Relaxed structures from a DFT study of TaCl3 adsorbed on Si-terminated TaSi2(10-12)

They can include metastable forms and reference structures, such as a clean host or a free molecule. Learned potentials proposed many of the starting structures, and made any amorphous part.

A slab (Cl3Si60Ta28), relaxed in rev-vdW-DF2 with the first 45 atoms held:
91
Lattice="14.3049 0 0 -4.6427 10.6756 0 0 0 25" pbc="T T F"
Si 10.787 1.638 6
Si 6.519 2.264 6.038
Si -0.298 5.197 6
Si 9.74 5.822 6.038
Si 2.923 8.755 6
Si -1.344 9.381 6.038
Si 13.721 0.529 6.488
Si 2.636 4.087 6.488
Si 5.857 7.646 6.488
Ta 8.317 0.564 6.88
Si 4.068 1.101 6.86
Ta 11.538 4.123 6.88
Si 7.289 4.66 6.86
Ta 0.454 7.681 6.88
Si 10.509 8.218 6.86
Ta 0.257 3.004 7.31
Ta 3.478 6.563 7.31
Ta 6.698 10.121 7.31
Ta 1.67 0.107 7.74
Ta 4.891 3.665 7.74
Ta 8.112 7.224 7.74
Si 9.069 3.049 7.759
Si -2.015 6.607 7.759
Si 1.205 10.166 7.759
Si 12.182 1.921 8.132
Si 1.098 5.48 8.132
Si 4.319 9.038 8.132
Si 6.761 2.045 8.581
Si 2.493 2.671 8.62
Si 9.981 5.604 8.581
Si 5.714 6.229 8.62
Si -1.103 9.162 8.581
Si 8.935 9.788 8.62
Si 9.695 0.936 9.069
Si -1.389 4.494 9.069
Si 1.831 8.053 9.069
Si 0.042 1.508 9.442
Si 3.263 5.067 9.442
Si 6.483 8.625 9.442
Ta 4.291 0.971 9.461
Ta 7.512 4.53 9.461
Ta 10.733 8.088 9.461
Ta 10.536 3.411 9.891
Ta -0.548 6.97 9.891
Ta 2.672 10.528 9.891
Ta 11.945 0.503 10.324
Si 5.028 3.438 10.305
Ta 0.856 4.081 10.312
Si 8.274 7.018 10.309
Si -2.824 10.556 10.3
Ta 4.098 7.679 10.433
Si 8.172 2.315 10.726
Si 11.403 5.886 10.722
Si 0.278 9.444 10.682
Si 12.781 3.077 11.145
Si 6.016 6.006 11.115
Si 2.699 2.457 11.237
Si 1.712 6.665 11.211
Si 9.162 9.579 11.238
Si 4.946 10.268 11.174
Si 5.67 1.363 11.726
Si 8.925 4.906 11.668
Si -2.217 8.493 11.689
Ta 0.291 1.388 12.002
Ta 3.489 4.942 12.04
Ta 6.782 8.521 11.996
Si 10.371 1.906 12.079
Si 2.379 9.055 12.107
Si -0.685 5.504 12.23
Ta 3.317 0.237 12.368
Ta 6.513 3.813 12.381
Ta 9.758 7.359 12.392
Ta 7.946 0.909 12.931
Si 1.101 3.855 12.944
Ta 11.162 4.479 12.922
Ta 0.023 8.045 12.857
Si 12.177 0.309 13.042
Si 4.13 2.65 13.238
Si 4.98 6.744 13.217
Si 4.487 9.058 13.2
Si -3.732 9.791 13.238
Si 7.419 6.237 13.297
Si 13 2.676 13.531
Si 8.661 3.393 13.624
Si 1.626 6.196 13.606
Si -2.247 6.964 13.612
Si 0.942 10.43 13.61
Ta 10.654 2.13 14.666
Cl 8.83 0.588 15.325
Cl 11.08 4.431 15.521
Cl 11.742 1.372 16.615

A slab (Cl3Si60Ta28), relaxed in rev-vdW-DF2 with the first 45 atoms held:
91
Lattice="14.3049 0 0 -4.6427 10.6756 0 0 0 25" pbc="T T F"
Si 10.787 1.638 6
Si 6.519 2.264 6.038
Si -0.298 5.197 6
Si 9.74 5.822 6.038
Si 2.923 8.755 6
Si -1.344 9.381 6.038
Si 13.721 0.529 6.488
Si 2.636 4.087 6.488
Si 5.857 7.646 6.488
Ta 8.317 0.564 6.88
Si 4.068 1.101 6.86
Ta 11.538 4.123 6.88
Si 7.289 4.66 6.86
Ta 0.454 7.681 6.88
Si 10.509 8.218 6.86
Ta 0.257 3.004 7.31
Ta 3.478 6.563 7.31
Ta 6.698 10.121 7.31
Ta 1.67 0.107 7.74
Ta 4.891 3.665 7.74
Ta 8.112 7.224 7.74
Si 9.069 3.049 7.759
Si -2.015 6.607 7.759
Si 1.205 10.166 7.759
Si 12.182 1.921 8.132
Si 1.098 5.48 8.132
Si 4.319 9.038 8.132
Si 6.761 2.045 8.581
Si 2.493 2.671 8.62
Si 9.981 5.604 8.581
Si 5.714 6.229 8.62
Si -1.103 9.162 8.581
Si 8.935 9.788 8.62
Si 9.695 0.936 9.069
Si -1.389 4.494 9.069
Si 1.831 8.053 9.069
Si 0.042 1.508 9.442
Si 3.263 5.067 9.442
Si 6.483 8.625 9.442
Ta 4.291 0.971 9.461
Ta 7.512 4.53 9.461
Ta 10.733 8.088 9.461
Ta 10.536 3.411 9.891
Ta -0.548 6.97 9.891
Ta 2.672 10.528 9.891
Ta 11.946 0.503 10.324
Si 5.029 3.438 10.305
Ta 0.856 4.081 10.312
Si 8.274 7.018 10.309
Si -2.824 10.556 10.3
Ta 4.098 7.68 10.433
Si 8.172 2.315 10.727
Si 11.403 5.886 10.722
Si 0.278 9.444 10.682
Si 12.781 3.076 11.145
Si 6.016 6.006 11.116
Si 2.699 2.457 11.238
Si 1.712 6.665 11.211
Si 9.162 9.579 11.238
Si 4.946 10.268 11.174
Si 5.67 1.362 11.727
Si 8.925 4.906 11.668
Si -2.217 8.493 11.689
Ta 0.292 1.388 12.002
Ta 3.489 4.942 12.041
Ta 6.782 8.521 11.996
Si 10.371 1.906 12.079
Si 2.378 9.055 12.107
Si -0.685 5.504 12.23
Ta 3.317 0.237 12.368
Ta 6.513 3.813 12.381
Ta 9.758 7.359 12.392
Ta 7.946 0.909 12.932
Si 1.101 3.856 12.944
Ta 11.162 4.479 12.923
Ta 0.023 8.045 12.857
Si 12.176 0.308 13.042
Si 4.13 2.65 13.238
Si 4.978 6.747 13.217
Si 4.487 9.06 13.202
Si -3.732 9.791 13.238
Si 7.417 6.237 13.296
Si 13.001 2.676 13.53
Si 8.661 3.393 13.625
Si 1.626 6.197 13.606
Si -2.247 6.964 13.612
Si 0.942 10.428 13.611
Ta 10.654 2.129 14.665
Cl 8.825 0.594 15.328
Cl 11.086 4.428 15.522
Cl 11.745 1.363 16.611

A slab (Cl3Si60Ta28), relaxed in rev-vdW-DF2 with the first 45 atoms held:
91
Lattice="14.3049 0 0 -4.6427 10.6756 0 0 0 25" pbc="T T F"
Si 10.787 1.638 6
Si 6.519 2.264 6.038
Si -0.298 5.197 6
Si 9.74 5.822 6.038
Si 2.923 8.755 6
Si -1.344 9.381 6.038
Si 13.721 0.529 6.488
Si 2.636 4.087 6.488
Si 5.857 7.646 6.488
Ta 8.317 0.564 6.88
Si 4.068 1.101 6.86
Ta 11.538 4.123 6.88
Si 7.289 4.66 6.86
Ta 0.454 7.681 6.88
Si 10.509 8.218 6.86
Ta 0.257 3.004 7.31
Ta 3.478 6.563 7.31
Ta 6.698 10.121 7.31
Ta 1.67 0.107 7.74
Ta 4.891 3.665 7.74
Ta 8.112 7.224 7.74
Si 9.069 3.049 7.759
Si -2.015 6.607 7.759
Si 1.205 10.166 7.759
Si 12.182 1.921 8.132
Si 1.098 5.48 8.132
Si 4.319 9.038 8.132
Si 6.761 2.045 8.581
Si 2.493 2.671 8.62
Si 9.981 5.604 8.581
Si 5.714 6.229 8.62
Si -1.103 9.162 8.581
Si 8.935 9.788 8.62
Si 9.695 0.936 9.069
Si -1.389 4.494 9.069
Si 1.831 8.053 9.069
Si 0.042 1.508 9.442
Si 3.263 5.067 9.442
Si 6.483 8.625 9.442
Ta 4.291 0.971 9.461
Ta 7.512 4.53 9.461
Ta 10.733 8.088 9.461
Ta 10.536 3.411 9.891
Ta -0.548 6.97 9.891
Ta 2.672 10.528 9.891
Ta 11.943 0.504 10.315
Si 5.045 3.443 10.314
Ta 0.864 4.08 10.298
Si 8.257 6.997 10.293
Ta 4.066 7.631 10.294
Si -2.787 10.579 10.356
Si 8.184 2.322 10.68
Si 11.413 5.878 10.697
Si 0.311 9.433 10.732
Si 9.193 9.566 11.081
Si 12.789 3.056 11.173
Si 1.674 6.653 11.169
Si 4.917 10.168 11.153
Si 2.652 2.456 11.276
Si 5.921 6.039 11.268
Si 5.703 1.343 11.658
Si 8.87 4.918 11.698
Si -2.185 8.516 11.694
Ta 0.25 1.365 12.028
Ta 3.503 4.997 12.015
Si 10.337 1.927 12.145
Ta 6.783 8.526 12.051
Si -0.698 5.504 12.213
Si 2.534 9.027 12.227
Ta 3.39 0.275 12.445
Ta 6.572 3.802 12.363
Ta 9.749 7.326 12.361
Ta 7.936 0.915 12.821
Ta 11.122 4.399 12.782
Si 1.057 3.81 12.94
Si 4.392 7.426 12.934
Si 12.118 0.325 12.989
Ta 0.043 8.066 12.993
Si 4.266 2.761 13.101
Si 7.396 6.197 13.254
Si 9.411 9.672 13.42
Si 12.732 2.616 13.602
Si 8.876 3.314 13.625
Si 1.721 6.172 13.561
Si 5.019 9.864 13.576
Si 1.086 10.505 13.607
Si -2.409 6.566 13.759
Ta -2.589 8.977 14.3
Cl 2.689 0.627 14.895
Cl -0.356 8.451 15.474
Cl -3.63 8.743 16.423

A slab (Cl3Si60Ta28), relaxed in rev-vdW-DF2 with the first 45 atoms held:
91
Lattice="14.3049 0 0 -4.6427 10.6756 0 0 0 25" pbc="T T F"
Si 10.787 1.638 6
Si 6.519 2.264 6.038
Si -0.298 5.197 6
Si 9.74 5.822 6.038
Si 2.923 8.755 6
Si -1.344 9.381 6.038
Si 13.721 0.529 6.488
Si 2.636 4.087 6.488
Si 5.857 7.646 6.488
Ta 8.317 0.564 6.88
Si 4.068 1.101 6.86
Ta 11.538 4.123 6.88
Si 7.289 4.66 6.86
Ta 0.454 7.681 6.88
Si 10.509 8.218 6.86
Ta 0.257 3.004 7.31
Ta 3.478 6.563 7.31
Ta 6.698 10.121 7.31
Ta 1.67 0.107 7.74
Ta 4.891 3.665 7.74
Ta 8.112 7.224 7.74
Si 9.069 3.049 7.759
Si -2.015 6.607 7.759
Si 1.205 10.166 7.759
Si 12.182 1.921 8.132
Si 1.098 5.48 8.132
Si 4.319 9.038 8.132
Si 6.761 2.045 8.581
Si 2.493 2.671 8.62
Si 9.981 5.604 8.581
Si 5.714 6.229 8.62
Si -1.103 9.162 8.581
Si 8.935 9.788 8.62
Si 9.695 0.936 9.069
Si -1.389 4.494 9.069
Si 1.831 8.053 9.069
Si 0.042 1.508 9.442
Si 3.263 5.067 9.442
Si 6.483 8.625 9.442
Ta 4.291 0.971 9.461
Ta 7.512 4.53 9.461
Ta 10.733 8.088 9.461
Ta 10.536 3.411 9.891
Ta -0.548 6.97 9.891
Ta 2.672 10.528 9.891
Ta 11.942 0.517 10.313
Si 5.047 3.457 10.305
Ta 0.862 4.089 10.318
Si 8.268 7.001 10.302
Ta 4.08 7.625 10.316
Si -2.83 10.553 10.295
Si 8.186 2.323 10.729
Si 11.403 5.887 10.696
Si 0.301 9.428 10.747
Si 2.712 2.477 11.221
Si 12.781 3.087 11.177
Si 5.934 6.02 11.235
Si 1.689 6.658 11.192
Si 4.92 10.207 11.169
Si 9.147 9.577 11.252
Si 5.696 1.383 11.669
Si 8.88 4.928 11.693
Si -2.171 8.475 11.728
Ta 0.288 1.406 12.029
Ta 3.533 4.984 12.012
Ta 6.737 8.511 12.004
Si 2.497 9.021 12.054
Si 10.4 1.939 12.233
Si -0.665 5.484 12.215
Ta 3.288 0.269 12.367
Ta 6.547 3.809 12.386
Ta 9.784 7.352 12.368
Si 12.202 0.303 12.947
Ta 7.937 0.9 12.931
Ta 11.137 4.482 12.85
Si 1.179 3.748 12.963
Si 4.316 7.456 13.012
Ta 0.122 8.04 13.007
Si 4.145 2.697 13.222
Si 7.356 6.24 13.227
Si -3.697 9.776 13.233
Si 12.775 2.678 13.59
Si 8.86 3.39 13.615
Si 1.697 6.061 13.569
Si -2.245 6.847 13.598
Si 5.133 9.782 13.57
Si 0.789 10.579 13.593
Ta 2.692 9.18 14.633
Cl 7.813 0.758 15.582
Cl 0.466 8.386 15.59
Cl 3.649 8.042 16.458

A slab (Cl3Si60Ta28), relaxed in rev-vdW-DF2 with the first 45 atoms held:
91
Lattice="14.3049 0 0 -4.6427 10.6756 0 0 0 25" pbc="T T F"
Si 10.787 1.638 6
Si 6.519 2.264 6.038
Si -0.298 5.197 6
Si 9.74 5.822 6.038
Si 2.923 8.755 6
Si -1.344 9.381 6.038
Si 13.721 0.529 6.488
Si 2.636 4.087 6.488
Si 5.857 7.646 6.488
Ta 8.317 0.564 6.88
Si 4.068 1.101 6.86
Ta 11.538 4.123 6.88
Si 7.289 4.66 6.86
Ta 0.454 7.681 6.88
Si 10.509 8.218 6.86
Ta 0.257 3.004 7.31
Ta 3.478 6.563 7.31
Ta 6.698 10.121 7.31
Ta 1.67 0.107 7.74
Ta 4.891 3.665 7.74
Ta 8.112 7.224 7.74
Si 9.069 3.049 7.759
Si -2.015 6.607 7.759
Si 1.205 10.166 7.759
Si 12.182 1.921 8.132
Si 1.098 5.48 8.132
Si 4.319 9.038 8.132
Si 6.761 2.045 8.581
Si 2.493 2.671 8.62
Si 9.981 5.604 8.581
Si 5.714 6.229 8.62
Si -1.103 9.162 8.581
Si 8.935 9.788 8.62
Si 9.695 0.936 9.069
Si -1.389 4.494 9.069
Si 1.831 8.053 9.069
Si 0.042 1.508 9.442
Si 3.263 5.067 9.442
Si 6.483 8.625 9.442
Ta 4.291 0.971 9.461
Ta 7.512 4.53 9.461
Ta 10.733 8.088 9.461
Ta 10.536 3.411 9.891
Ta -0.548 6.97 9.891
Ta 2.672 10.528 9.891
Ta 11.944 0.517 10.312
Si 5.057 3.451 10.299
Ta 0.868 4.101 10.332
Si 8.267 6.997 10.306
Ta 4.087 7.62 10.3
Si -2.828 10.556 10.305
Si 8.187 2.326 10.711
Si 11.403 5.883 10.702
Si 0.29 9.439 10.725
Si 12.781 3.087 11.176
Si 5.933 6.014 11.235
Si 1.689 6.642 11.151
Si 4.922 10.193 11.159
Si 2.694 2.469 11.254
Si 9.139 9.579 11.258
Si 5.68 1.377 11.668
Si 8.863 4.915 11.723
Si -2.183 8.478 11.72
Ta 0.288 1.409 12.038
Ta 3.53 4.982 12.004
Ta 6.718 8.514 12.031
Si 2.475 9.017 11.996
Si 10.393 1.929 12.209
Si -0.677 5.461 12.237
Ta 3.317 0.255 12.384
Ta 6.545 3.792 12.386
Ta 9.777 7.35 12.37
Ta 7.917 0.879 12.842
Ta 11.122 4.465 12.844
Si 12.204 0.303 12.947
Si 1.143 3.881 12.973
Si 4.275 7.486 12.979
Ta 0.121 8.061 12.972
Si 4.17 2.687 13.217
Si 7.341 6.235 13.232
Si -3.704 9.781 13.233
Si 12.793 2.691 13.592
Si 8.85 3.304 13.631
Si 1.963 6.251 13.644
Si -2.254 6.833 13.568
Si 5.059 9.857 13.581
Si 0.878 10.604 13.648
Ta 2.543 8.93 14.598
Cl 0.228 8.312 15.509
Cl 2.718 6.376 15.726
Cl 3.219 9.699 16.702
